Relaxed crystal structures

NaIO4 (I41/a), relaxed in PBE:
{"group": "I4_1/a", "origin": 2, "cell": {"a": 5.442, "c": 12.265}, "sites": [["Na", "4a", 0, 0.25, 0.125], ["I", "4b", 0, 0.25, 0.625], ["O", "16f", 0.148, 0.0149, 0.7048]]}

NaClO4 (I-4), relaxed in PBE:
{"group": "I-4", "cell": {"a": 6.174, "c": 6.1}, "sites": [["Cl", "2a", 0, 0, 0], ["Na", "2c", 0, 0.5, 0.25], ["O", "8g", 0.1162, 0.156, 0.1375]]}

NaClO4 (P3121), relaxed in PBE:
{"group": "P3_121", "cell": {"a": 4.986, "c": 12.307}, "sites": [["Na", "3a", 0.4252, 0, "1/3"], ["Cl", "3b", 0.2424, 0, "5/6"], ["O", "6c", 0.5694, 0.6106, 0.4033], ["O", "6c", 0.211, 0.276, 0.8211]]}

NaReO4 (P6422), relaxed in PBE:
{"group": "P6_422", "cell": {"a": 6.395, "c": 14.13}, "sites": [["Na", "3c", 0.5, 0, 0], ["Re", "3d", 0.5, 0, 0.5], ["O", "12k", 0.1817, 0.4341, 0.7622]]}

NaMnO4 (P3121), relaxed in PBE:
{"group": "P3_121", "cell": {"a": 6.092, "c": 13.858}, "sites": [["Na", "3a", 0.4814, 0, "1/3"], ["Mn", "3b", 0.4791, 0, "5/6"], ["O", "6c", 0.4396, 0.2965, 0.4225], ["O", "6c", 0.4282, 0.2035, 0.8879]]}

NaReO4 (P-43m), relaxed in PBE:
{"group": "P-43m", "cell": {"a": 4.723}, "sites": [["Re", "1a", 0, 0, 0], ["Na", "1b", 0.5, 0.5, 0.5], ["O", "4e", 0.2128, 0.2128, 0.2128]]}

NaIO4 (P3121), relaxed in PBE:
{"group": "P3_121", "cell": {"a": 5.979, "c": 13.682}, "sites": [["Na", "3a", 0.4531, 0, "1/3"], ["I", "3b", 0.4441, 0, "5/6"], ["O", "6c", 0.4255, 0.3418, 0.3974], ["O", "6c", 0.405, 0.2685, 0.8668]]}

NaClO4 (C2221), relaxed in PBE:
{"group": "C222_1", "cell": {"a": 5.191, "b": 8.426, "c": 8.434}, "sites": [["Na", "4b", 0, 0.2112, 0.25], ["Cl", "4a", 0.4178, 0, 0], ["O", "8c", 0.2551, -0.003, 0.1424], ["O", "8c", 0.5794, 0.1425, 0.9997]]}

NaMnO4 (C2/m), relaxed in PBE:
{"group": "C2/m", "cell": {"a": 11.455, "b": 6.671, "c": 7.38, "beta": 99.81}, "sites": [["Na", "4i", 0.1198, 0, 0.2043], ["Mn", "4i", 0.8044, 0, 0.2574], ["O", "4i", 0.9086, 0, 0.1326], ["O", "4i", 0.8628, 0, 0.4707], ["O", "8j", 0.7238, 0.1964, 0.2113]]}

NaIO4 (P-1), relaxed in PBE:
{"group": "P-1", "cell": {"a": 7.093, "b": 6.23, "c": 7.485, "alpha": 106.34, "beta": 101.89, "gamma": 55.17}, "sites": [["Na", "2i", 0.2062, 0.0322, 0.1938], ["I", "2i", 0.8379, 0.8082, 0.2737], ["O", "2i", 0.9074, 0.9441, 0.1332], ["O", "2i", 0.7568, 1.0275, 0.4972], ["O", "2i", 0.6037, 0.7806, 0.1553], ["O", "2i", 0.0854, 0.4836, 0.2949]]}
